Relaxed structures from a DFT study of Mn at the Σ13 (431)[-111] symmetric tilt grain boundary in fcc Cu

They can include metastable forms and reference structures, such as a clean host or a free molecule. Learned potentials proposed many of the starting structures, and made any amorphous part.

A slab (203 Cu and 1 Mn atoms, net moment 4.3 μB), relaxed in r2SCAN with the first 30 atoms held:
204
Lattice="8.2576 5.2632 0 -2.0644 10.5264 0 0 0 36.46" pbc="T T F"
Cu -0.029 3.389 15.951
Cu 2.035 8.652 15.951
Cu 4.101 13.914 15.951
Cu 2.105 2.071 16.213
Cu 4.17 7.334 16.213
Cu 6.234 12.597 16.213
Cu 0.033 5.803 16.358
Cu 6.226 5.803 16.358
Cu 2.098 11.066 16.358
Cu -0.005 1.479 17.526
Cu 4.051 5.285 17.508
Cu 2.059 6.742 17.526
Cu -0.078 10.548 17.508
Cu 6.115 10.548 17.508
Cu 4.125 12.004 17.526
Cu 4.105 2.859 17.551
Cu 1.799 4.215 17.596
Cu -0.025 8.122 17.551
Cu 6.169 8.122 17.551
Cu 3.864 9.479 17.596
Cu 5.928 14.742 17.596
Cu 0.005 5.762 18.693
Cu 6.199 5.762 18.693
Cu 2.071 11.025 18.693
Cu 2.086 2.026 18.859
Cu 4.151 7.29 18.859
Cu 6.215 12.553 18.859
Cu -0.052 3.346 19.14
Cu 2.012 8.609 19.14
Cu 4.077 13.871 19.14
Cu 4.175 4.809 6.508
Cu 0.064 10.066 6.463
Cu 6.219 10.085 6.493
Cu 4.143 13.915 6.718
Cu -0.007 3.401 6.793
Cu 2.077 8.654 6.785
Cu 2.032 1.958 7.073
Cu 4.12 7.238 7.087
Cu 6.194 12.511 7.094
Cu 6.221 5.859 7.322
Cu 0.003 5.824 7.388
Cu 2.073 11.076 7.373
Cu 2.054 4.389 7.712
Cu 4.125 9.643 7.71
Cu 6.221 14.938 7.664
Cu 4.09 2.926 8.026
Cu -0.005 8.218 8.049
Cu 6.175 8.223 8.056
Cu -0.017 1.537 8.406
Cu 2.044 6.805 8.4
Cu 4.121 12.038 8.368
Cu 4.089 5.438 8.812
Cu -0.003 10.679 8.797
Cu 6.184 10.681 8.813
Mn 6.196 3.998 9.094
Cu 2.074 9.255 9.15
Cu 0.002 3.989 9.156
Cu 2.058 2.578 9.502
Cu 4.128 7.854 9.511
Cu 6.22 13.103 9.511
Cu 0.025 6.423 9.842
Cu 6.208 6.454 9.842
Cu 2.089 11.694 9.831
Cu 2.069 5.005 10.206
Cu 4.143 10.274 10.201
Cu 6.225 15.547 10.206
Cu 4.114 3.577 10.531
Cu 0.016 8.851 10.523
Cu 6.198 8.858 10.533
Cu 0.015 2.175 10.91
Cu 2.081 7.433 10.904
Cu 4.147 12.686 10.911
Cu 4.153 6.022 11.245
Cu 0.035 11.294 11.246
Cu 6.218 11.289 11.252
Cu 0.017 4.597 11.59
Cu 6.212 4.6 11.598
Cu 2.088 9.86 11.584
Cu 2.062 3.184 11.975
Cu 4.136 8.447 11.97
Cu 6.199 13.717 11.964
Cu 0.028 7.032 12.293
Cu 6.223 7.031 12.299
Cu 2.097 12.292 12.297
Cu 0.041 0.358 12.668
Cu 2.102 5.617 12.666
Cu 4.167 10.874 12.672
Cu 0.011 9.444 12.947
Cu 4.137 4.176 12.952
Cu 6.203 9.442 12.954
Cu 0.014 2.781 13.402
Cu 2.081 8.042 13.394
Cu 4.147 13.305 13.399
Cu 2.107 1.385 13.714
Cu 4.171 6.646 13.713
Cu 6.234 11.912 13.713
Cu 0.046 5.199 14.008
Cu 6.239 5.197 14.015
Cu 2.11 10.459 14.007
Cu 2.051 3.801 14.467
Cu 4.115 9.061 14.468
Cu 6.182 14.327 14.463
Cu 0.029 7.642 14.769
Cu 6.221 7.642 14.773
Cu 2.094 12.904 14.771
Cu 0.075 0.946 15.131
Cu 2.139 6.211 15.13
Cu 4.203 11.473 15.131
Cu 4.16 4.747 15.292
Cu 0.033 10.011 15.291
Cu 6.225 10.012 15.293
Cu 4.114 4.695 19.724
Cu -0.015 9.958 19.724
Cu 6.178 9.958 19.725
Cu 0.039 0.893 19.914
Cu 2.104 6.156 19.914
Cu 4.168 11.419 19.915
Cu 0.001 7.592 20.292
Cu 6.194 7.592 20.292
Cu 2.065 12.855 20.292
Cu 2.02 3.752 20.602
Cu 4.084 9.016 20.603
Cu 6.148 14.279 20.601
Cu 0.002 5.145 21.045
Cu 6.195 5.145 21.045
Cu 2.066 10.409 21.045
Cu 2.07 1.327 21.339
Cu 4.135 6.59 21.34
Cu 6.199 11.853 21.34
Cu -0.012 2.723 21.667
Cu 2.052 7.987 21.667
Cu 4.117 13.25 21.668
Cu 4.108 4.129 22.089
Cu -0.021 9.392 22.088
Cu 6.172 9.393 22.088
Cu 0.001 0.301 22.385
Cu 2.066 5.564 22.385
Cu 4.13 10.827 22.386
Cu -0.005 6.976 22.759
Cu 6.188 6.976 22.758
Cu 2.059 12.24 22.758
Cu 2.044 3.132 23.09
Cu 4.108 8.396 23.09
Cu 6.172 13.659 23.09
Cu -0.013 4.542 23.465
Cu 6.18 4.542 23.465
Cu 2.051 9.805 23.465
Cu 4.118 5.969 23.802
Cu -0.011 11.232 23.801
Cu 6.182 11.232 23.802
Cu -0.013 2.121 24.143
Cu 2.052 7.384 24.143
Cu 4.116 12.648 24.143
Cu 4.109 3.534 24.515
Cu -0.019 8.797 24.515
Cu 6.174 8.797 24.515
Cu 2.049 4.956 24.848
Cu 4.113 10.219 24.849
Cu 6.178 15.482 24.848
Cu -0.015 6.371 25.208
Cu 6.178 6.371 25.208
Cu 2.05 11.634 25.208
Cu 2.043 2.522 25.557
Cu 4.107 7.785 25.557
Cu 6.172 13.048 25.557
Cu -0.023 3.939 25.915
Cu 6.171 3.938 25.915
Cu 2.042 9.202 25.915
Cu 4.106 5.362 26.258
Cu -0.023 10.625 26.258
Cu 6.17 10.625 26.258
Cu -0.016 1.518 26.605
Cu 2.048 6.781 26.605
Cu 4.113 12.044 26.606
Cu 4.101 2.933 26.953
Cu -0.028 8.196 26.953
Cu 6.166 8.196 26.953
Cu 2.039 4.343 27.29
Cu 4.104 9.606 27.29
Cu 6.168 14.869 27.29
Cu -0.041 5.766 27.642
Cu 6.152 5.766 27.642
Cu 2.023 11.029 27.642
Cu 2.026 1.889 28.057
Cu 4.091 7.152 28.057
Cu 6.155 12.416 28.057
Cu -0.039 3.302 28.393
Cu 2.025 8.565 28.393
Cu 4.089 13.828 28.393
Cu 4.097 4.745 28.736
Cu -0.031 10.009 28.736
Cu 6.162 10.009 28.736
Cu -0.023 0.91 29.058
Cu 2.041 6.173 29.057
Cu 4.105 11.437 29.058
Cu -0.031 7.589 29.364
Cu 6.162 7.588 29.364
Cu 2.033 12.852 29.364
Cu 2.04 3.756 29.656
Cu 4.105 9.019 29.655
Cu 6.169 14.282 29.656
Cu 0.004 5.161 29.959
Cu 6.197 5.161 29.959
Cu 2.069 10.424 29.959

A slab (203 Cu and 1 Mn atoms, net moment 4.6 μB), relaxed in r2SCAN with the first 30 atoms held:
204
Lattice="8.2576 5.2632 0 -2.0644 10.5264 0 0 0 36.46" pbc="T T F"
Cu -0.029 3.389 15.951
Cu 2.035 8.652 15.951
Cu 4.101 13.914 15.951
Cu 2.105 2.071 16.213
Cu 4.17 7.334 16.213
Cu 6.234 12.597 16.213
Cu 0.033 5.803 16.358
Cu 6.226 5.803 16.358
Cu 2.098 11.066 16.358
Cu -0.005 1.479 17.526
Cu 4.051 5.285 17.508
Cu 2.059 6.742 17.526
Cu -0.078 10.548 17.508
Cu 6.115 10.548 17.508
Cu 4.125 12.004 17.526
Cu 4.105 2.859 17.551
Cu 1.799 4.215 17.596
Cu -0.025 8.122 17.551
Cu 6.169 8.122 17.551
Cu 3.864 9.479 17.596
Cu 5.928 14.742 17.596
Cu 0.005 5.762 18.693
Cu 6.199 5.762 18.693
Cu 2.071 11.025 18.693
Cu 2.086 2.026 18.859
Cu 4.151 7.29 18.859
Cu 6.215 12.553 18.859
Cu -0.052 3.346 19.14
Cu 2.012 8.609 19.14
Cu 4.077 13.871 19.14
Cu 4.17 4.811 6.499
Cu 0.041 10.074 6.499
Cu 6.234 10.074 6.499
Cu 0.015 3.401 6.796
Cu 2.079 8.664 6.796
Cu 4.143 13.927 6.796
Cu 2.069 1.974 7.095
Cu 4.134 7.238 7.096
Cu 6.198 12.501 7.095
Cu 0.015 5.821 7.393
Cu 6.209 5.821 7.393
Cu 2.08 11.084 7.393
Cu 2.07 4.393 7.723
Cu 4.135 9.656 7.723
Cu 6.199 14.919 7.723
Cu 4.126 2.948 8.06
Cu -0.003 8.211 8.06
Cu 6.19 8.211 8.06
Cu -0.001 1.537 8.404
Cu 2.064 6.8 8.404
Cu 4.128 12.064 8.404
Cu 4.125 5.416 8.816
Cu -0.004 10.679 8.816
Cu 6.189 10.679 8.816
Cu 0.012 3.988 9.157
Cu 6.206 3.988 9.157
Cu 2.077 9.251 9.157
Cu 2.073 2.583 9.514
Cu 4.137 7.846 9.514
Cu 6.202 13.109 9.514
Cu 0.023 6.425 9.843
Cu 6.217 6.425 9.843
Cu 2.088 11.688 9.843
Cu 2.081 5.009 10.207
Cu 4.146 10.272 10.207
Cu 6.21 15.535 10.207
Cu 4.14 3.582 10.53
Cu 0.011 8.845 10.53
Cu 6.205 8.845 10.53
Cu 0.019 2.17 10.908
Cu 2.083 7.433 10.908
Cu 4.148 12.696 10.908
Cu 4.155 6.023 11.25
Cu 0.026 11.287 11.25
Cu 6.219 11.287 11.25
Cu 0.022 4.594 11.588
Cu 6.215 4.594 11.588
Cu 2.086 9.857 11.588
Cu 2.074 3.184 11.971
Cu 4.138 8.447 11.972
Cu 6.203 13.711 11.971
Cu 0.031 7.028 12.297
Cu 6.224 7.028 12.297
Cu 2.095 12.291 12.297
Cu 0.039 0.353 12.669
Cu 2.104 5.616 12.669
Cu 4.168 10.879 12.669
Cu 4.14 4.178 12.952
Cu 0.012 9.441 12.952
Cu 6.205 9.441 12.952
Cu 0.018 2.778 13.397
Cu 2.083 8.041 13.397
Cu 4.147 13.305 13.397
Cu 2.107 1.383 13.715
Cu 4.172 6.646 13.716
Cu 6.236 11.909 13.715
Cu 0.046 5.195 14.009
Cu 6.239 5.195 14.009
Cu 2.111 10.458 14.009
Cu 2.052 3.8 14.467
Cu 4.116 9.063 14.466
Cu 6.181 14.326 14.466
Cu 0.03 7.64 14.771
Cu 6.223 7.641 14.771
Cu 2.094 12.904 14.771
Cu 0.075 0.946 15.132
Cu 2.139 6.209 15.132
Cu 4.203 11.472 15.131
Cu 4.161 4.747 15.293
Cu 0.032 10.01 15.293
Cu 6.226 10.01 15.293
Cu 4.115 4.695 19.724
Cu -0.014 9.958 19.725
Cu 6.179 9.957 19.723
Cu 0.04 0.893 19.914
Cu 2.104 6.157 19.915
Cu 4.169 11.418 19.914
Cu 0.002 7.592 20.292
Cu 6.195 7.591 20.29
Cu 2.066 12.854 20.292
Cu 2.021 3.753 20.601
Cu 4.086 9.015 20.602
Cu 6.151 14.278 20.602
Cu 0.004 5.145 21.045
Cu 6.197 5.143 21.045
Cu 2.069 10.408 21.047
Cu 2.072 1.326 21.339
Cu 4.136 6.589 21.339
Cu 6.201 11.851 21.339
Cu -0.01 2.723 21.666
Cu 2.055 7.987 21.669
Cu 4.119 13.247 21.667
Cu 4.109 4.128 22.087
Cu -0.017 9.393 22.09
Cu 6.175 9.391 22.087
Cu 0.005 0.3 22.383
Cu 2.067 5.564 22.387
Cu 4.132 10.826 22.387
Cu -0.002 6.976 22.758
Cu 6.19 6.974 22.755
Cu 2.062 12.239 22.76
Cu 2.046 3.131 23.088
Cu 4.111 8.394 23.091
Cu 6.176 13.655 23.088
Cu -0.011 4.541 23.465
Cu 6.183 4.538 23.464
Cu 2.057 9.806 23.471
Cu 4.12 5.966 23.8
Cu -0.004 11.232 23.803
Cu 6.186 11.228 23.801
Cu -0.01 2.12 24.14
Cu 2.055 7.386 24.146
Cu 4.118 12.643 24.146
Cu 4.111 3.531 24.513
Cu -0.013 8.798 24.515
Cu 6.177 8.794 24.511
Cu 2.051 4.953 24.848
Cu 6.182 15.48 24.841
Cu 4.12 10.219 24.854
Cu -0.013 6.368 25.207
Cu 6.181 6.366 25.202
Cu 2.057 11.633 25.217
Cu 6.174 13.045 25.55
Cu 2.046 2.52 25.556
Cu 4.111 7.784 25.556
Cu -0.02 3.934 25.914
Cu 6.172 3.933 25.911
Cu 2.055 9.208 25.924
Cu 4.109 5.356 26.254
Cu -0.017 10.627 26.256
Cu 6.171 10.62 26.258
Cu -0.015 1.513 26.6
Cu 2.053 6.779 26.603
Cu 4.114 12.037 26.634
Cu -0.013 8.2 26.943
Cu 6.168 8.191 26.943
Cu 4.099 2.929 26.955
Cu 2.041 4.341 27.291
Cu 4.108 9.613 27.313
Cu 6.169 14.869 27.277
Cu -0.031 5.762 27.636
Cu 6.151 5.773 27.636
Cu 2.033 11.033 27.666
Cu 4.09 7.151 28.043
Cu 6.184 12.421 28.027
Cu 2.02 1.885 28.057
Cu -0.034 3.29 28.39
Cu 2.024 8.566 28.395
Cu 4.072 13.856 28.376
Cu 4.087 4.755 28.74
Cu -0.048 10.005 28.725
Cu 6.179 9.976 28.729
Cu -0.03 0.898 29.056
Cu 2.039 6.182 29.061
Mn 4.2 11.507 29.329
Cu -0.031 7.592 29.364
Cu 6.162 7.575 29.363
Cu 1.994 12.87 29.377
Cu 6.146 14.256 29.644
Cu 2.019 3.771 29.658
Cu 4.09 8.971 29.685
Cu -0.01 5.168 29.957
Cu 6.189 5.156 29.962
Cu 2.026 10.4 29.988

A slab (204 Cu and 1 Mn atoms, net moment 4.7 μB), relaxed in r2SCAN with the first 30 atoms held:
205
Lattice="8.2576 5.2632 0 -2.0644 10.5264 0 0 0 36.46" pbc="T T F"
Cu -0.029 3.389 15.951
Cu 2.035 8.652 15.951
Cu 4.101 13.914 15.951
Cu 2.105 2.071 16.213
Cu 4.17 7.334 16.213
Cu 6.234 12.597 16.213
Cu 0.033 5.803 16.358
Cu 6.226 5.803 16.358
Cu 2.098 11.066 16.358
Cu -0.005 1.479 17.526
Cu 4.051 5.285 17.508
Cu 2.059 6.742 17.526
Cu -0.078 10.548 17.508
Cu 6.115 10.548 17.508
Cu 4.125 12.004 17.526
Cu 4.105 2.859 17.551
Cu 1.799 4.215 17.596
Cu -0.025 8.122 17.551
Cu 6.169 8.122 17.551
Cu 3.864 9.479 17.596
Cu 5.928 14.742 17.596
Cu 0.005 5.762 18.693
Cu 6.199 5.762 18.693
Cu 2.071 11.025 18.693
Cu 2.086 2.026 18.859
Cu 4.151 7.29 18.859
Cu 6.215 12.553 18.859
Cu -0.052 3.346 19.14
Cu 2.012 8.609 19.14
Cu 4.077 13.871 19.14
Cu 4.179 4.805 6.5
Cu 0.049 10.068 6.5
Cu 6.243 10.068 6.501
Cu 0.023 3.394 6.797
Cu 2.088 8.658 6.797
Cu 4.152 13.921 6.796
Cu 2.078 1.968 7.096
Cu 4.142 7.232 7.096
Cu 6.207 12.495 7.096
Cu 0.024 5.815 7.394
Cu 6.218 5.815 7.393
Cu 2.088 11.078 7.394
Cu 2.079 4.387 7.724
Cu 4.143 9.65 7.725
Cu 6.207 14.914 7.723
Cu 4.134 2.942 8.06
Cu 0.005 8.206 8.061
Cu 6.198 8.206 8.061
Cu 0.007 1.532 8.405
Cu 2.072 6.795 8.404
Cu 4.136 12.059 8.405
Cu 4.133 5.411 8.816
Cu 0.004 10.674 8.817
Cu 6.197 10.674 8.817
Cu 0.019 3.983 9.158
Cu 6.213 3.983 9.158
Cu 2.084 9.246 9.158
Cu 2.08 2.578 9.514
Cu 4.144 7.841 9.514
Cu 6.208 13.104 9.514
Cu 0.03 6.421 9.845
Cu 6.223 6.42 9.844
Cu 2.094 11.684 9.844
Cu 2.087 5.004 10.208
Cu 4.152 10.268 10.209
Cu 6.216 15.531 10.208
Cu 4.146 3.578 10.53
Cu 0.017 8.841 10.531
Cu 6.21 8.841 10.531
Cu 0.024 2.166 10.908
Cu 2.089 7.429 10.908
Cu 4.153 12.692 10.908
Cu 4.159 6.02 11.251
Cu 0.031 11.283 11.251
Cu 6.224 11.283 11.251
Cu 0.026 4.591 11.589
Cu 6.22 4.591 11.589
Cu 2.09 9.854 11.589
Cu 2.078 3.181 11.972
Cu 4.143 8.444 11.972
Cu 6.207 13.708 11.972
Cu 0.035 7.025 12.298
Cu 6.228 7.024 12.298
Cu 2.099 12.288 12.298
Cu 0.042 0.35 12.669
Cu 2.107 5.614 12.67
Cu 4.171 10.877 12.67
Cu 4.144 4.175 12.952
Cu 0.015 9.439 12.953
Cu 6.208 9.438 12.953
Cu 0.021 2.775 13.397
Cu 2.085 8.039 13.397
Cu 4.15 13.302 13.397
Cu 2.109 1.381 13.716
Cu 4.174 6.644 13.715
Cu 6.238 11.907 13.715
Cu 0.048 5.193 14.01
Cu 6.241 5.193 14.01
Cu 2.112 10.456 14.01
Cu 2.054 3.798 14.466
Cu 4.118 9.061 14.467
Cu 6.182 14.324 14.466
Cu 0.031 7.639 14.771
Cu 6.224 7.64 14.772
Cu 2.096 12.903 14.771
Cu 0.075 0.945 15.132
Cu 2.14 6.208 15.133
Cu 4.204 11.471 15.132
Cu 4.162 4.746 15.293
Cu 0.032 10.009 15.294
Cu 6.226 10.009 15.293
Cu 4.116 4.697 19.724
Cu -0.012 9.957 19.724
Cu 6.18 9.958 19.725
Cu 0.042 0.892 19.912
Cu 2.105 6.157 19.914
Cu 4.169 11.419 19.915
Cu 0.003 7.591 20.294
Cu 6.197 7.592 20.292
Cu 2.067 12.856 20.288
Cu 2.022 3.753 20.596
Cu 4.088 9.015 20.603
Cu 6.152 14.278 20.6
Cu 0.005 5.145 21.046
Cu 6.199 5.145 21.043
Cu 2.071 10.408 21.046
Cu 2.074 1.325 21.34
Cu 4.138 6.59 21.34
Cu 6.203 11.851 21.338
Cu -0.007 2.722 21.667
Cu 2.057 7.986 21.669
Cu 4.121 13.248 21.667
Cu 4.112 4.129 22.087
Cu -0.016 9.391 22.09
Cu 6.178 9.391 22.091
Cu 0.006 0.299 22.382
Cu 2.071 5.563 22.382
Cu 4.135 10.826 22.389
Cu 0.001 6.973 22.764
Cu 6.195 6.976 22.757
Cu 2.065 12.24 22.752
Cu 2.052 3.131 23.081
Cu 4.116 8.395 23.093
Cu 6.179 13.654 23.087
Cu -0.006 4.537 23.468
Cu 6.187 4.54 23.462
Cu 2.06 9.804 23.467
Cu 4.125 5.968 23.801
Cu -0.003 11.229 23.805
Cu 6.19 11.228 23.802
Cu -0.004 2.119 24.142
Cu 2.061 7.381 24.144
Cu 4.124 12.646 24.145
Cu 4.119 3.533 24.513
Cu -0.01 8.793 24.517
Cu 6.185 8.795 24.521
Cu 2.057 4.953 24.838
Cu 6.186 15.476 24.839
Cu 4.124 10.218 24.856
Cu -0.004 6.361 25.213
Cu 6.185 6.367 25.204
Cu 2.062 11.635 25.201
Cu 2.056 2.525 25.544
Cu 4.119 7.785 25.561
Cu 6.184 13.04 25.553
Cu -0.009 3.932 25.927
Cu 2.054 9.199 25.916
Cu 4.114 14.461 25.91
Cu 4.111 5.36 26.252
Cu -0.011 10.618 26.26
Cu 6.184 10.622 26.266
Cu -0.015 1.509 26.592
Cu 2.059 6.777 26.604
Cu 4.128 12.045 26.611
Cu 4.119 2.933 26.96
Cu -0.014 8.185 26.952
Cu 6.181 8.192 26.962
Cu 2.054 4.351 27.285
Cu 4.118 9.607 27.299
Cu 6.175 14.856 27.274
Cu 6.151 5.757 27.633
Cu 2.048 11.033 27.631
Cu -0.028 5.756 27.655
Cu 2.031 1.909 28.001
Cu 4.099 7.153 28.057
Cu 6.173 12.422 28.066
Cu -0.026 3.294 28.42
Cu 2.043 8.569 28.391
Cu 4.108 13.826 28.399
Cu 4.114 4.748 28.733
Cu -0.018 9.98 28.733
Cu 6.18 10.009 28.751
Cu -0.047 0.895 29.042
Cu 2.058 6.176 29.057
Cu 4.121 11.438 29.064
Cu -0.012 7.575 29.371
Cu 6.164 7.58 29.37
Cu 2.051 12.863 29.42
Cu 2.069 3.761 29.682
Cu 4.115 9.021 29.658
Cu 6.194 14.3 29.673
Cu 0.036 5.155 29.977
Cu 6.2 5.154 29.967
Cu 2.072 10.437 29.982
Mn 1.986 1.298 30.504

A slab (203 Cu and 1 Mn atoms, net moment 4.7 μB), relaxed in r2SCAN with the first 30 atoms held:
204
Lattice="8.2576 5.2632 0 -2.0644 10.5264 0 0 0 36.46" pbc="T T F"
Cu -0.029 3.389 15.951
Cu 2.035 8.652 15.951
Cu 4.101 13.914 15.951
Cu 2.105 2.071 16.213
Cu 4.17 7.334 16.213
Cu 6.234 12.597 16.213
Cu 0.033 5.803 16.358
Cu 6.226 5.803 16.358
Cu 2.098 11.066 16.358
Cu -0.005 1.479 17.526
Cu 4.051 5.285 17.508
Cu 2.059 6.742 17.526
Cu -0.078 10.548 17.508
Cu 6.115 10.548 17.508
Cu 4.125 12.004 17.526
Cu 4.105 2.859 17.551
Cu 1.799 4.215 17.596
Cu -0.025 8.122 17.551
Cu 6.169 8.122 17.551
Cu 3.864 9.479 17.596
Cu 5.928 14.742 17.596
Cu 0.005 5.762 18.693
Cu 6.199 5.762 18.693
Cu 2.071 11.025 18.693
Cu 2.086 2.026 18.859
Cu 4.151 7.29 18.859
Cu 6.215 12.553 18.859
Cu -0.052 3.346 19.14
Cu 2.012 8.609 19.14
Cu 4.077 13.871 19.14
Cu 4.182 4.803 6.499
Cu 0.053 10.066 6.5
Cu 6.246 10.066 6.499
Cu 0.027 3.392 6.797
Cu 2.091 8.656 6.797
Cu 4.156 13.919 6.797
Cu 2.081 1.966 7.096
Cu 4.146 7.229 7.096
Cu 6.21 12.492 7.096
Cu 0.027 5.813 7.393
Cu 6.221 5.813 7.393
Cu 2.092 11.076 7.393
Cu 2.082 4.385 7.723
Cu 4.146 9.648 7.724
Cu 6.211 14.911 7.724
Cu 4.137 2.94 8.06
Cu 0.008 8.203 8.061
Cu 6.202 8.204 8.061
Cu 0.01 1.53 8.405
Cu 2.075 6.793 8.405
Cu 4.139 12.056 8.405
Cu 4.136 5.409 8.816
Cu 0.007 10.672 8.816
Cu 6.2 10.672 8.816
Cu 0.023 3.981 9.158
Cu 6.216 3.981 9.158
Cu 2.087 9.244 9.158
Cu 2.083 2.576 9.514
Cu 4.147 7.839 9.514
Cu 6.212 13.102 9.514
Cu 0.033 6.419 9.844
Cu 6.226 6.419 9.844
Cu 2.097 11.682 9.844
Cu 2.09 5.003 10.208
Cu 4.155 10.266 10.208
Cu 6.219 15.529 10.208
Cu 4.149 3.576 10.53
Cu 0.02 8.839 10.53
Cu 6.213 8.839 10.53
Cu 0.027 2.164 10.909
Cu 2.091 7.428 10.908
Cu 4.156 12.691 10.908
Cu 4.162 6.018 11.251
Cu 0.033 11.282 11.251
Cu 6.226 11.281 11.251
Cu 0.029 4.589 11.589
Cu 6.222 4.59 11.589
Cu 2.093 9.853 11.588
Cu 2.081 3.18 11.972
Cu 4.145 8.443 11.972
Cu 6.209 13.706 11.972
Cu 0.037 7.024 12.297
Cu 6.23 7.024 12.297
Cu 2.101 12.287 12.297
Cu 0.045 0.349 12.67
Cu 2.109 5.612 12.669
Cu 4.173 10.876 12.669
Cu 4.146 4.174 12.952
Cu 0.017 9.437 12.953
Cu 6.21 9.437 12.952
Cu 0.023 2.775 13.398
Cu 2.087 8.038 13.397
Cu 4.152 13.301 13.397
Cu 2.111 1.38 13.716
Cu 4.176 6.644 13.716
Cu 6.24 11.907 13.715
Cu 0.05 5.193 14.01
Cu 6.243 5.192 14.01
Cu 2.114 10.456 14.009
Cu 2.055 3.798 14.466
Cu 4.119 9.061 14.466
Cu 6.183 14.324 14.466
Cu 0.032 7.639 14.771
Cu 6.226 7.639 14.771
Cu 2.097 12.902 14.771
Cu 0.076 0.944 15.132
Cu 2.141 6.208 15.132
Cu 4.205 11.471 15.132
Cu 4.163 4.746 15.293
Cu 0.033 10.009 15.293
Cu 6.227 10.009 15.293
Cu 4.116 4.694 19.724
Cu -0.013 9.957 19.724
Cu 6.181 9.957 19.725
Cu 0.041 0.892 19.915
Cu 2.106 6.154 19.912
Cu 4.171 11.417 19.914
Cu 0.004 7.59 20.291
Cu 6.197 7.59 20.293
Cu 2.069 12.854 20.291
Cu 2.024 3.75 20.603
Cu 4.088 9.013 20.603
Cu 6.153 14.277 20.602
Cu 0.007 5.141 21.046
Cu 6.2 5.142 21.045
Cu 2.071 10.406 21.044
Cu 2.076 1.324 21.339
Cu 4.14 6.586 21.34
Cu 6.204 11.85 21.339
Cu -0.006 2.72 21.669
Cu 2.059 7.982 21.668
Cu 4.123 13.246 21.668
Cu 4.115 4.125 22.087
Cu -0.014 9.389 22.088
Cu 6.18 9.388 22.09
Cu 0.009 0.297 22.386
Cu 2.074 5.559 22.382
Cu 4.138 10.822 22.385
Cu 0.003 6.971 22.755
Cu 6.197 6.971 22.759
Cu 2.068 12.235 22.757
Cu 2.053 3.127 23.091
Cu 4.118 8.388 23.09
Cu 6.182 13.653 23.09
Cu -0.002 4.537 23.47
Cu 6.191 4.536 23.465
Cu 2.061 9.799 23.463
Cu 4.128 5.96 23.804
Cu 0 11.228 23.8
Cu 6.193 11.226 23.802
Cu -0.001 2.116 24.146
Cu 2.061 7.374 24.142
Cu 4.128 12.641 24.144
Cu 4.123 3.527 24.513
Cu -0.009 8.789 24.511
Cu 6.186 8.789 24.516
Cu 2.061 4.948 24.849
Cu 4.125 10.21 24.847
Cu 6.19 15.476 24.849
Cu -0.002 6.366 25.205
Cu 6.191 6.361 25.209
Cu 2.064 11.626 25.204
Cu 2.059 2.518 25.558
Cu 4.116 7.771 25.555
Cu 6.187 13.041 25.559
Cu -0.007 3.932 25.923
Cu 2.054 9.188 25.908
Cu 4.122 14.456 25.916
Cu -0.007 10.617 26.249
Cu 4.118 5.349 26.263
Cu 6.184 10.616 26.256
Cu 0 1.514 26.606
Cu 2.062 6.767 26.61
Cu 4.13 12.034 26.607
Cu 4.118 2.927 26.948
Cu 6.17 8.181 26.946
Cu -0.011 8.193 26.951
Cu 2.054 4.329 27.321
Cu 4.112 9.588 27.283
Cu 6.188 14.869 27.291
Cu -0.026 5.765 27.635
Cu 6.173 5.758 27.64
Cu 2.042 11.016 27.629
Cu 2.046 1.887 28.052
Cu 4.101 7.133 28.064
Cu 6.179 12.409 28.063
Cu -0.038 3.306 28.4
Cu 2.042 8.563 28.386
Cu 4.119 13.822 28.387
Cu -0.013 10.018 28.734
Cu 6.161 9.989 28.716
Cu 4.107 4.727 28.751
Cu -0.002 0.921 29.07
Cu 2.041 6.168 29.074
Cu 4.137 11.417 29.052
Cu 2.09 12.825 29.348
Cu -0.008 7.613 29.366
Cu 6.174 7.579 29.365
Cu 4.114 9.004 29.655
Cu 6.19 14.288 29.656
Mn 2.023 3.682 29.888
Cu -0.055 5.214 29.96
Cu 6.21 5.153 29.957
Cu 2.088 10.421 29.956
